Relaxed structures from a DFT study of Al(N(CH3)2)F adsorbed on Al-terminated Al3Ti(110)

They can include metastable forms and reference structures, such as a clean host or a free molecule. Learned potentials proposed many of the starting structures, and made any amorphous part.

A slab (Al67C2FH6NTi18), relaxed in rev-vdW-DF2 with the first 48 atoms held:
95
Lattice="10.842 0 0 -2.7105 12.9145 0 0 0 25" pbc="T T F"
Al 1.355 2.152 6
Al 4.066 2.152 6
Al 6.776 2.152 6
Al 9.487 2.152 6
Al -1.355 6.457 6
Al 1.355 6.457 6
Al 4.066 6.457 6
Al 6.776 6.457 6
Al -1.355 10.762 6
Al 1.355 10.762 6
Al 4.066 10.762 6
Al 6.776 10.762 6
Al 0 0 7.355
Ti 2.711 0 7.355
Al 5.421 0 7.355
Ti 8.132 0 7.355
Ti 0 4.305 7.355
Al 2.71 4.305 7.355
Ti 5.421 4.305 7.355
Al 8.132 4.305 7.355
Al 0 8.61 7.355
Ti 2.711 8.61 7.355
Al 5.421 8.61 7.355
Ti 8.131 8.61 7.355
Al 1.355 2.152 8.71
Al 4.066 2.152 8.71
Al 6.776 2.152 8.71
Al 9.487 2.152 8.71
Al -1.355 6.457 8.71
Al 1.355 6.457 8.71
Al 4.066 6.457 8.71
Al 6.776 6.457 8.71
Al -1.355 10.762 8.71
Al 1.355 10.762 8.71
Al 4.066 10.762 8.71
Al 6.776 10.762 8.71
Ti 0 0 10.066
Al 2.711 0 10.066
Ti 5.421 0 10.066
Al 8.132 0 10.066
Al 0 4.305 10.066
Ti 2.71 4.305 10.066
Al 5.421 4.305 10.066
Ti 8.132 4.305 10.066
Ti 0 8.61 10.066
Al 2.711 8.61 10.066
Ti 5.421 8.61 10.066
Al 8.131 8.61 10.066
Al 1.354 2.15 11.405
Al 9.486 2.148 11.377
Al 4.061 2.158 11.379
Al 6.769 2.151 11.444
Al 1.35 6.462 11.408
Al 4.063 6.467 11.387
Al 6.772 6.454 11.414
Al 9.479 6.456 11.406
Al -1.352 10.758 11.408
Al 1.357 10.764 11.407
Al 4.068 10.764 11.412
Al 6.778 10.761 11.409
Ti 2.716 0.001 12.776
Ti 8.147 0.003 12.785
Ti -0.011 4.302 12.777
Ti 5.394 4.307 12.796
Ti 2.702 8.616 12.786
Ti 8.126 8.602 12.791
Al 2.673 4.326 12.911
Al 8.128 4.251 12.928
Al -2.695 12.891 12.948
Al 5.438 0.034 12.995
Al -0.008 8.611 12.968
Al 5.414 8.605 12.98
Al 4.017 2.148 13.98
Al 9.541 2.121 14.002
Al 4.011 6.485 14.02
Al 1.356 2.156 14.056
Al 6.782 6.446 14.054
Al 9.475 6.444 14.055
Al 1.329 6.454 14.065
Al -1.354 10.761 14.065
Al 1.359 10.766 14.057
Al 4.069 10.774 14.066
Al 6.771 10.764 14.063
Al 6.862 2.106 14.23
Al 5.426 4.163 15.443
N 6.629 2.766 16.124
H 8.336 4.037 16.161
H 5.046 1.4 16.546
C 7.841 3.283 16.794
F 4.67 4.794 16.816
C 5.968 1.785 17.014
H 8.564 2.469 16.989
H 6.635 0.925 17.206
H 7.578 3.75 17.759
H 5.698 2.251 17.976

A slab (Al67C2FH6NTi18), relaxed in rev-vdW-DF2 with the first 48 atoms held:
95
Lattice="10.842 0 0 -2.7105 12.9145 0 0 0 25" pbc="T T F"
Al 1.355 2.152 6
Al 4.066 2.152 6
Al 6.776 2.152 6
Al 9.487 2.152 6
Al -1.355 6.457 6
Al 1.355 6.457 6
Al 4.066 6.457 6
Al 6.776 6.457 6
Al -1.355 10.762 6
Al 1.355 10.762 6
Al 4.066 10.762 6
Al 6.776 10.762 6
Al 0 0 7.355
Ti 2.711 0 7.355
Al 5.421 0 7.355
Ti 8.132 0 7.355
Ti 0 4.305 7.355
Al 2.71 4.305 7.355
Ti 5.421 4.305 7.355
Al 8.132 4.305 7.355
Al 0 8.61 7.355
Ti 2.711 8.61 7.355
Al 5.421 8.61 7.355
Ti 8.131 8.61 7.355
Al 1.355 2.152 8.71
Al 4.066 2.152 8.71
Al 6.776 2.152 8.71
Al 9.487 2.152 8.71
Al -1.355 6.457 8.71
Al 1.355 6.457 8.71
Al 4.066 6.457 8.71
Al 6.776 6.457 8.71
Al -1.355 10.762 8.71
Al 1.355 10.762 8.71
Al 4.066 10.762 8.71
Al 6.776 10.762 8.71
Ti 0 0 10.066
Al 2.711 0 10.066
Ti 5.421 0 10.066
Al 8.132 0 10.066
Al 0 4.305 10.066
Ti 2.71 4.305 10.066
Al 5.421 4.305 10.066
Ti 8.132 4.305 10.066
Ti 0 8.61 10.066
Al 2.711 8.61 10.066
Ti 5.421 8.61 10.066
Al 8.131 8.61 10.066
Al 1.357 2.152 11.421
Al 4.072 2.158 11.386
Al 6.78 2.159 11.406
Al 9.49 2.154 11.393
Al 1.351 6.457 11.412
Al 4.06 6.455 11.408
Al 6.772 6.457 11.409
Al 9.483 6.46 11.411
Al -1.352 10.76 11.442
Al 1.36 10.761 11.372
Al 4.069 10.757 11.404
Al 6.779 10.76 11.378
Ti 2.745 0.003 12.769
Ti 8.148 -0.001 12.778
Ti -0.01 4.3 12.79
Ti 5.417 4.305 12.786
Ti 2.7 8.61 12.783
Ti 8.113 8.613 12.787
Al 5.465 0.01 12.879
Al 5.401 8.585 12.948
Al 2.707 4.293 12.986
Al 8.121 4.317 12.961
Al -0.011 8.628 12.992
Al -2.688 12.897 12.966
Al 4.095 2.141 14.008
Al 9.454 2.162 14.03
Al 6.722 10.732 13.997
Al 1.374 10.788 13.978
Al 6.775 2.149 14.061
Al 1.34 6.452 14.064
Al 4.05 6.458 14.064
Al 6.768 6.459 14.065
Al 9.477 6.462 14.065
Al 4.052 10.767 14.053
Al 1.295 2.25 14.157
Al -1.443 10.644 14.234
Al -0.437 12.892 15.278
F 1.497 1.437 16.019
N -1.228 11.386 16.197
H 7.715 12.343 16.323
H 0.575 10.297 16.537
C 8.347 11.661 16.91
C -0.393 10.492 17.027
H 7.786 10.724 17.078
H -0.898 9.521 17.178
H -2.296 12.129 17.889
H -0.197 10.941 18.016

A slab (Al67C2FH6NTi18), relaxed in rev-vdW-DF2 with the first 48 atoms held:
95
Lattice="10.842 0 0 -2.7105 12.9145 0 0 0 25" pbc="T T F"
Al 1.355 2.152 6
Al 4.066 2.152 6
Al 6.776 2.152 6
Al 9.487 2.152 6
Al -1.355 6.457 6
Al 1.355 6.457 6
Al 4.066 6.457 6
Al 6.776 6.457 6
Al -1.355 10.762 6
Al 1.355 10.762 6
Al 4.066 10.762 6
Al 6.776 10.762 6
Al 0 0 7.355
Ti 2.711 0 7.355
Al 5.421 0 7.355
Ti 8.132 0 7.355
Ti 0 4.305 7.355
Al 2.71 4.305 7.355
Ti 5.421 4.305 7.355
Al 8.132 4.305 7.355
Al 0 8.61 7.355
Ti 2.711 8.61 7.355
Al 5.421 8.61 7.355
Ti 8.131 8.61 7.355
Al 1.355 2.152 8.71
Al 4.066 2.152 8.71
Al 6.776 2.152 8.71
Al 9.487 2.152 8.71
Al -1.355 6.457 8.71
Al 1.355 6.457 8.71
Al 4.066 6.457 8.71
Al 6.776 6.457 8.71
Al -1.355 10.762 8.71
Al 1.355 10.762 8.71
Al 4.066 10.762 8.71
Al 6.776 10.762 8.71
Ti 0 0 10.066
Al 2.711 0 10.066
Ti 5.421 0 10.066
Al 8.132 0 10.066
Al 0 4.305 10.066
Ti 2.71 4.305 10.066
Al 5.421 4.305 10.066
Ti 8.132 4.305 10.066
Ti 0 8.61 10.066
Al 2.711 8.61 10.066
Ti 5.421 8.61 10.066
Al 8.131 8.61 10.066
Al 1.357 2.149 11.411
Al 9.489 2.148 11.411
Al 4.064 2.155 11.41
Al 6.779 2.157 11.407
Al -1.354 6.454 11.402
Al 1.353 6.455 11.404
Al 4.066 6.454 11.409
Al 6.775 6.453 11.41
Al -1.352 10.761 11.425
Al 1.356 10.768 11.374
Al 4.063 10.766 11.381
Al 6.771 10.758 11.393
Ti 0.002 4.298 12.792
Ti 5.419 4.308 12.796
Ti 2.708 8.611 12.768
Ti 8.129 8.626 12.769
Ti 0.005 12.904 12.785
Ti 5.417 12.901 12.783
Al 5.422 0.034 12.939
Al 0.009 8.642 12.909
Al 5.404 8.621 12.892
Al 2.71 4.3 12.973
Al 8.131 4.321 12.991
Al 8.134 12.851 13.033
Al -1.328 6.455 14.046
Al 1.396 10.787 13.993
Al 4.018 10.773 14.011
Al 1.353 2.135 14.062
Al 4.062 2.145 14.067
Al 6.784 2.15 14.063
Al 9.483 2.142 14.059
Al 1.36 6.465 14.05
Al 4.059 6.473 14.065
Al 6.751 6.459 14.061
Al 6.664 10.779 14.101
Al -1.256 10.773 14.206
Al 8.09 8.909 15.366
F 6.706 9.954 15.932
H 0.112 8.581 16.037
N -1.41 10.061 16.183
C -0.191 9.408 16.695
H 8.171 11.692 16.735
H 0.648 10.127 16.753
C -1.795 11.148 17.111
H -0.959 11.861 17.212
H -0.365 9.008 17.71
H -2.035 10.748 18.111
